Relaxed structures: V5MnSi2

A uniaxial stress strained V5MnSi2 along [001]. Positive strain is tensile. The atoms and the rest of the lattice relaxed, so that the only stress is the imposed one.

V5MnSi2 (P-4m2), relaxed in r2SCAN (VASP):
{"group": "P-4m2", "cell": {"a": 4.614, "c": 4.635}, "sites": [["Mn", "1d", 0, 0, 0.5], ["Si", "2g", 0, 0.5, 0.7514], ["V", "1a", 0, 0, 0], ["V", "4k", 0.2507, 0.5, 0.2503]]}

V5MnSi2 (P-4m2), relaxed in PBEsol (Quantum ESPRESSO):
{"group": "P-4m2", "cell": {"a": 4.583, "c": 4.61}, "sites": [["Mn", "1d", 0, 0, 0.5], ["Si", "2g", 0, 0.5, 0.7513], ["V", "1a", 0, 0, 0], ["V", "4k", 0.2502, 0.5, 0.2508]]}

V5MnSi2 (P-4m2), -0.75% uniaxial strain along [001], relaxed in r2SCAN (VASP):
{"group": "P-4m2", "cell": {"a": 4.621, "c": 4.599}, "sites": [["Mn", "1d", 0, 0, 0.5], ["Si", "2g", 0, 0.5, 0.7517], ["V", "1a", 0, 0, 0], ["V", "4k", 0.2509, 0.5, 0.2505]]}

V5MnSi2 (P-4m2), -0.75% uniaxial strain along [001], relaxed in PBEsol (Quantum ESPRESSO):
{"group": "P-4m2", "cell": {"a": 4.591, "c": 4.575}, "sites": [["Mn", "1d", 0, 0, 0.5], ["Si", "2g", 0, 0.5, 0.7515], ["V", "1a", 0, 0, 0], ["V", "4k", 0.2505, 0.5, 0.2509]]}

V5MnSi2 (P-4m2), +0.75% uniaxial strain along [001], relaxed in r2SCAN (VASP):
{"group": "P-4m2", "cell": {"a": 4.607, "c": 4.669}, "sites": [["Mn", "1d", 0, 0, 0.5], ["Si", "2g", 0, 0.5, 0.7511], ["V", "1a", 0, 0, 0], ["V", "4k", 0.2504, 0.5, 0.2502]]}

V5MnSi2 (P-4m2), +0.75% uniaxial strain along [001], relaxed in PBEsol (Quantum ESPRESSO):
{"group": "P-4m2", "cell": {"a": 4.576, "c": 4.644}, "sites": [["Mn", "1d", 0, 0, 0.5], ["Si", "2g", 0, 0.5, 0.751], ["V", "1a", 0, 0, 0], ["V", "4k", 0.2499, 0.5, 0.2506]]}

V5MnSi2 (P-4m2), +1.5% uniaxial strain along [001], relaxed in r2SCAN (VASP):
{"group": "P-4m2", "cell": {"a": 4.6, "c": 4.704}, "sites": [["Mn", "1d", 0, 0, 0.5], ["Si", "2g", 0, 0.5, 0.7508], ["V", "1a", 0, 0, 0], ["V", "4k", 0.2501, 0.5, 0.25]]}

V5MnSi2 (P-4m2), +1.5% uniaxial strain along [001], relaxed in PBEsol (Quantum ESPRESSO):
{"group": "P-4m2", "cell": {"a": 4.569, "c": 4.679}, "sites": [["Mn", "1d", 0, 0, 0.5], ["Si", "2g", 0, 0.5, 0.7507], ["V", "1a", 0, 0, 0], ["V", "4k", 0.2495, 0.5, 0.2505]]}

V5MnSi2 (P-4m2), +1.5% uniaxial strain along [001], other dimensions held, relaxed in r2SCAN (VASP):
{"group": "P-4m2", "cell": {"a": 4.614, "c": 4.704}, "sites": [["Mn", "1d", 0, 0, 0.5], ["Si", "2g", 0, 0.5, 0.751], ["V", "1a", 0, 0, 0], ["V", "4k", 0.2503, 0.5, 0.25]]}

V5MnSi2 (P-4m2), +1.5% uniaxial strain along [001], other dimensions held, relaxed in PBEsol (Quantum ESPRESSO):
{"group": "P-4m2", "cell": {"a": 4.583, "c": 4.679}, "sites": [["Mn", "1d", 0, 0, 0.5], ["Si", "2g", 0, 0.5, 0.7509], ["V", "1a", 0, 0, 0], ["V", "4k", 0.2497, 0.5, 0.2505]]}
